Relaxed structures from a DFT study of AlH3 adsorbed on Al/Ni-terminated NiAl(110)

They can include metastable forms and reference structures, such as a clean host or a free molecule. Learned potentials proposed many of the starting structures, and made any amorphous part.

A slab (Al33H3Ni32), relaxed in rev-vdW-DF2 with the first 32 atoms held:
68
Lattice="9.9787 0 0 -3.3262 9.408 0 0 0 22.5" pbc="T T F"
Ni 0 0 6
Al 2.495 0 6
Ni 4.989 0 6
Al 7.484 0 6
Al -0.832 2.352 6
Ni 1.663 2.352 6
Al 4.158 2.352 6
Ni 6.652 2.352 6
Ni -1.663 4.704 6
Al 0.832 4.704 6
Ni 3.326 4.704 6
Al 5.821 4.704 6
Al -2.495 7.056 6
Ni 0 7.056 6
Al 2.495 7.056 6
Ni 4.989 7.056 6
Al 0.832 1.176 8.037
Ni 3.326 1.176 8.037
Al 5.821 1.176 8.037
Ni 8.316 1.176 8.037
Ni 0 3.528 8.037
Al 2.495 3.528 8.037
Ni 4.989 3.528 8.037
Al 7.484 3.528 8.037
Al -0.832 5.88 8.037
Ni 1.663 5.88 8.037
Al 4.158 5.88 8.037
Ni 6.653 5.88 8.037
Ni -1.663 8.232 8.037
Al 0.832 8.232 8.037
Ni 3.326 8.232 8.037
Al 5.821 8.232 8.037
Al 2.495 0 10.037
Al 4.162 2.349 10.049
Ni 1.664 2.358 10.028
Ni -1.658 4.707 10.028
Al 0.832 4.704 10.041
Ni 3.321 4.701 10.028
Al 5.821 4.704 10.037
Ni -0.001 7.05 10.028
Al 7.48 7.059 10.049
Al 7.484 0 10.115
Ni 9.958 0.013 10.063
Ni 6.672 2.337 10.063
Al 9.142 2.344 10.081
Al 2.5 7.064 10.081
Ni 4.971 7.071 10.063
Ni 1.684 9.395 10.063
Ni 3.309 1.172 11.967
Ni 4.987 3.545 11.967
Ni 0.027 3.565 11.965
Ni 1.637 5.843 11.965
Ni 6.655 5.863 11.968
Ni -1.646 8.235 11.968
Al 0.864 1.178 12.138
Al 5.759 1.219 12.118
Al 7.475 3.559 12.137
Al 4.167 5.849 12.138
Al 0.8 8.23 12.138
Al 5.882 8.189 12.118
Ni 8.353 1.229 12.19
Al 2.501 3.524 12.176
Al -0.837 5.884 12.176
Ni 3.289 8.18 12.19
H 8.569 1.542 13.673
H 3.068 7.869 13.673
Al 7.485 -0.001 14.017
H 7.484 -0.001 15.599

A slab (Al33H3Ni32), relaxed in rev-vdW-DF2 with the first 32 atoms held:
68
Lattice="9.9787 0 0 -3.3262 9.408 0 0 0 22.5" pbc="T T F"
Ni 0 0 6
Al 2.495 0 6
Ni 4.989 0 6
Al 7.484 0 6
Al -0.832 2.352 6
Ni 1.663 2.352 6
Al 4.158 2.352 6
Ni 6.652 2.352 6
Ni -1.663 4.704 6
Al 0.832 4.704 6
Ni 3.326 4.704 6
Al 5.821 4.704 6
Al -2.495 7.056 6
Ni 0 7.056 6
Al 2.495 7.056 6
Ni 4.989 7.056 6
Al 0.832 1.176 8.037
Ni 3.326 1.176 8.037
Al 5.821 1.176 8.037
Ni 8.316 1.176 8.037
Ni 0 3.528 8.037
Al 2.495 3.528 8.037
Ni 4.989 3.528 8.037
Al 7.484 3.528 8.037
Al -0.832 5.88 8.037
Ni 1.663 5.88 8.037
Al 4.158 5.88 8.037
Ni 6.653 5.88 8.037
Ni -1.663 8.232 8.037
Al 0.832 8.232 8.037
Ni 3.326 8.232 8.037
Al 5.821 8.232 8.037
Ni 4.984 0.013 10.028
Al 9.14 2.346 10.032
Ni 1.668 2.356 10.023
Al 4.161 2.365 10.046
Ni 6.652 2.351 10.033
Ni 3.322 4.71 10.032
Ni 4.99 7.046 10.025
Al 2.488 7.066 10.032
Al 7.478 0.003 10.05
Ni -1.667 4.723 10.068
Al 0.835 4.703 10.054
Al 5.813 4.695 10.051
Ni -0.034 7.048 10.114
Al -2.49 7.071 10.07
Ni -3.313 9.395 10.074
Al -0.837 9.403 10.073
Ni -0.01 3.483 11.943
Ni 3.345 1.225 11.956
Ni 8.301 1.195 11.973
Ni 4.971 3.529 11.985
Ni 1.697 5.906 11.953
Ni 6.611 5.915 11.977
Ni 3.292 8.239 11.968
Al 0.821 1.21 12.139
Al 5.739 8.247 12.121
Ni -1.708 8.285 12.114
Al 0.835 8.255 12.13
Al 5.815 1.187 12.17
Al 2.482 3.543 12.165
Al 7.461 3.544 12.156
Al -0.762 5.795 12.233
Al 4.153 5.889 12.171
H -1.515 8.424 13.657
H -0.926 5.925 13.986
Al -2.416 6.841 14.002
H 7.053 6.928 15.5

A slab (Al33H3Ni32), relaxed in rev-vdW-DF2 with the first 32 atoms held:
68
Lattice="9.9787 0 0 -3.3262 9.408 0 0 0 22.5" pbc="T T F"
Ni 0 0 6
Al 2.495 0 6
Ni 4.989 0 6
Al 7.484 0 6
Al -0.832 2.352 6
Ni 1.663 2.352 6
Al 4.158 2.352 6
Ni 6.652 2.352 6
Ni -1.663 4.704 6
Al 0.832 4.704 6
Ni 3.326 4.704 6
Al 5.821 4.704 6
Al -2.495 7.056 6
Ni 0 7.056 6
Al 2.495 7.056 6
Ni 4.989 7.056 6
Al 0.832 1.176 8.037
Ni 3.326 1.176 8.037
Al 5.821 1.176 8.037
Ni 8.316 1.176 8.037
Ni 0 3.528 8.037
Al 2.495 3.528 8.037
Ni 4.989 3.528 8.037
Al 7.484 3.528 8.037
Al -0.832 5.88 8.037
Ni 1.663 5.88 8.037
Al 4.158 5.88 8.037
Ni 6.653 5.88 8.037
Ni -1.663 8.232 8.037
Al 0.832 8.232 8.037
Ni 3.326 8.232 8.037
Al 5.821 8.232 8.037
Al 2.483 0.008 10.044
Ni 9.967 0.006 10.03
Ni 1.653 2.361 10.03
Al 4.15 2.367 10.037
Ni 6.655 2.361 10.025
Al 9.143 2.355 10.042
Ni 8.307 4.699 10.025
Al 7.467 7.058 10.037
Ni 5.001 0.003 10.058
Al 0.832 4.721 10.088
Ni 3.308 4.732 10.053
Al 5.811 4.711 10.05
Ni 0.001 7.044 10.058
Al 2.481 7.066 10.119
Ni 4.957 7.064 10.053
Al 4.142 9.402 10.088
Ni 3.303 1.218 11.96
Ni 8.329 1.222 11.968
Ni -0.039 3.5 11.968
Ni 4.972 3.526 11.969
Ni 6.649 5.897 11.969
Ni -1.71 8.24 11.96
Al 5.797 1.235 12.14
Al 2.48 3.536 12.144
Al -0.895 5.883 12.14
Al 4.198 5.852 12.117
Al 5.809 8.243 12.144
Al 0.735 8.3 12.089
Al 0.821 1.183 12.177
Al 7.464 3.542 12.174
Ni 1.559 5.891 12.193
Ni 3.281 8.326 12.193
H 1.089 5.932 13.666
H 3.085 8.757 13.666
Al 2.641 6.953 14.031
H 2.742 6.882 15.609
